Relaxed surfaces of KGe5Ni10 (P4/m)

Miller indices refer to the conventional cell with roughly a = 8.0 Å, c = 14.6 Å. A slab's termination, or an adsorbate's site, needn't be the most stable one. Unless it was free, the lattice is the bulk crystal's, which may come from another functional.

A (001) slab (20 Ge, 4 K and 40 Ni atoms, net moment 2.5 μB), relaxed in r2SCAN:
64
Lattice="7.9517 0 0 0 7.9517 0 0 0 30.3445" pbc="T T F"
K 1.712 3.001 8.149
K 6.24 4.95 8.149
Ge 7.098 2.33 10.115
Ge 0.854 5.621 10.115
Ge 2.422 0.676 10.163
Ge 3.976 3.976 10.166
Ge 5.529 7.276 10.163
Ni 0.786 1.576 11.642
Ni 0 3.976 11.622
Ni 7.165 6.375 11.642
Ni 6.354 0.816 11.729
Ni 3.167 2.37 11.665
Ni 5.57 3.189 11.686
Ni 2.381 4.762 11.686
Ni 4.785 5.581 11.665
Ni 1.598 7.135 11.729
Ni 3.976 0 11.753
Ge 0 0 13.38
Ge 4.762 1.609 13.39
Ge 1.579 3.173 13.36
Ge 6.373 4.778 13.36
Ge 3.19 6.342 13.39
Ni 2.36 0.818 13.468
Ni 7.179 2.412 13.47
Ni 3.976 3.976 13.461
Ni 0.772 5.54 13.47
Ni 5.592 7.134 13.468
Ni 3.976 0 15.144
Ni 6.36 0.796 15.153
Ni 0.796 1.592 15.192
Ni 3.182 2.386 15.178
Ni 5.566 3.182 15.167
Ni 0 3.976 15.201
Ni 2.386 4.769 15.167
Ni 4.769 5.566 15.178
Ni 7.155 6.36 15.192
Ni 1.592 7.155 15.153
Ni 2.412 0.772 16.874
Ni 7.134 2.36 16.876
Ni 3.976 3.976 16.883
Ni 0.818 5.592 16.876
Ni 5.54 7.179 16.874
Ge 0 0 16.965
Ge 4.778 1.579 16.985
Ge 1.609 3.19 16.954
Ge 6.342 4.762 16.954
Ge 3.173 6.373 16.985
Ni 0.816 1.598 18.615
Ni 0 3.976 18.591
Ni 7.135 6.354 18.615
Ni 3.976 0 18.723
Ni 6.375 0.786 18.703
Ni 3.189 2.381 18.658
Ni 5.581 3.167 18.68
Ni 2.37 4.785 18.68
Ni 4.762 5.57 18.658
Ni 1.576 7.165 18.703
Ge 2.33 0.854 20.229
Ge 7.276 2.422 20.182
Ge 3.976 3.976 20.179
Ge 0.676 5.529 20.182
Ge 5.621 7.098 20.229
K 4.95 1.712 22.195
K 3.001 6.24 22.195

A (001) slab with H added as an adsorbate (20 Ge, 1 H, 4 K and 40 Ni atoms, net moment 1.9 μB), relaxed in r2SCAN with the first 57 atoms held:
65
Lattice="7.9517 0 0 0 7.9517 0 0 0 30.3445" pbc="T T F"
K 1.712 3.001 6.899
K 6.24 4.95 6.899
Ge 2.422 0.676 8.913
Ge 7.098 2.33 8.865
Ge 3.976 3.976 8.916
Ge 0.854 5.621 8.865
Ge 5.529 7.276 8.913
Ni 0.786 1.576 10.392
Ni 3.167 2.37 10.415
Ni 5.57 3.189 10.436
Ni 0 3.976 10.372
Ni 2.381 4.762 10.436
Ni 4.785 5.581 10.415
Ni 7.165 6.375 10.392
Ni 3.976 0 10.503
Ni 6.354 0.816 10.479
Ni 1.598 7.135 10.479
Ge 0 0 12.13
Ge 4.762 1.609 12.14
Ge 1.579 3.173 12.11
Ge 6.373 4.778 12.11
Ge 3.19 6.342 12.14
Ni 2.36 0.818 12.218
Ni 7.179 2.412 12.22
Ni 3.976 3.976 12.211
Ni 0.772 5.54 12.22
Ni 5.592 7.134 12.218
Ni 3.976 0 13.894
Ni 6.36 0.796 13.903
Ni 0.796 1.592 13.942
Ni 3.182 2.386 13.928
Ni 5.566 3.182 13.917
Ni 2.386 4.769 13.917
Ni 4.769 5.566 13.928
Ni 7.155 6.36 13.942
Ni 1.592 7.155 13.903
Ni 0 3.976 13.951
Ni 2.412 0.772 15.624
Ni 7.134 2.36 15.626
Ni 3.976 3.976 15.633
Ni 0.818 5.592 15.626
Ni 5.54 7.179 15.624
Ge 0 0 15.715
Ge 4.778 1.579 15.735
Ge 1.609 3.19 15.704
Ge 6.342 4.762 15.704
Ge 3.173 6.373 15.735
Ni 0 3.976 17.341
Ni 0.816 1.598 17.365
Ni 3.189 2.381 17.408
Ni 5.581 3.167 17.43
Ni 2.37 4.785 17.43
Ni 4.762 5.57 17.408
Ni 7.135 6.354 17.365
Ni 3.976 0 17.473
Ni 6.375 0.786 17.453
Ni 1.576 7.165 17.453
Ge 0.696 5.535 18.844
Ge 7.28 2.423 18.934
Ge 3.967 3.979 18.931
Ge 2.321 0.848 18.984
Ge 5.628 7.098 18.974
H 0.631 5.49 20.411
K 4.946 1.723 20.937
K 3.071 6.256 20.931

A (001) slab with H added as an adsorbate (20 Ge, 1 H, 4 K and 40 Ni atoms, net moment 1.9 μB), relaxed in r2SCAN with the first 57 atoms held:
65
Lattice="7.9517 0 0 0 7.9517 0 0 0 30.3445" pbc="T T F"
K 1.712 3.001 6.899
K 6.24 4.95 6.899
Ge 2.422 0.676 8.913
Ge 7.098 2.33 8.865
Ge 3.976 3.976 8.916
Ge 0.854 5.621 8.865
Ge 5.529 7.276 8.913
Ni 0.786 1.576 10.392
Ni 3.167 2.37 10.415
Ni 5.57 3.189 10.436
Ni 0 3.976 10.372
Ni 2.381 4.762 10.436
Ni 4.785 5.581 10.415
Ni 7.165 6.375 10.392
Ni 3.976 0 10.503
Ni 6.354 0.816 10.479
Ni 1.598 7.135 10.479
Ge 0 0 12.13
Ge 4.762 1.609 12.14
Ge 1.579 3.173 12.11
Ge 6.373 4.778 12.11
Ge 3.19 6.342 12.14
Ni 2.36 0.818 12.218
Ni 7.179 2.412 12.22
Ni 3.976 3.976 12.211
Ni 0.772 5.54 12.22
Ni 5.592 7.134 12.218
Ni 3.976 0 13.894
Ni 6.36 0.796 13.903
Ni 0.796 1.592 13.942
Ni 3.182 2.386 13.928
Ni 5.566 3.182 13.917
Ni 2.386 4.769 13.917
Ni 4.769 5.566 13.928
Ni 7.155 6.36 13.942
Ni 1.592 7.155 13.903
Ni 0 3.976 13.951
Ni 2.412 0.772 15.624
Ni 7.134 2.36 15.626
Ni 3.976 3.976 15.633
Ni 0.818 5.592 15.626
Ni 5.54 7.179 15.624
Ge 0 0 15.715
Ge 4.778 1.579 15.735
Ge 1.609 3.19 15.704
Ge 6.342 4.762 15.704
Ge 3.173 6.373 15.735
Ni 0 3.976 17.341
Ni 0.816 1.598 17.365
Ni 3.189 2.381 17.408
Ni 5.581 3.167 17.43
Ni 2.37 4.785 17.43
Ni 4.762 5.57 17.408
Ni 7.135 6.354 17.365
Ni 3.976 0 17.473
Ni 6.375 0.786 17.453
Ni 1.576 7.165 17.453
Ge 7.271 2.417 18.94
Ge 3.979 3.983 18.929
Ge 0.677 5.53 18.933
Ge 5.609 7.109 18.87
Ge 2.338 0.846 18.983
H 5.564 7.085 20.473
K 4.931 1.736 20.943
K 2.973 6.233 20.951
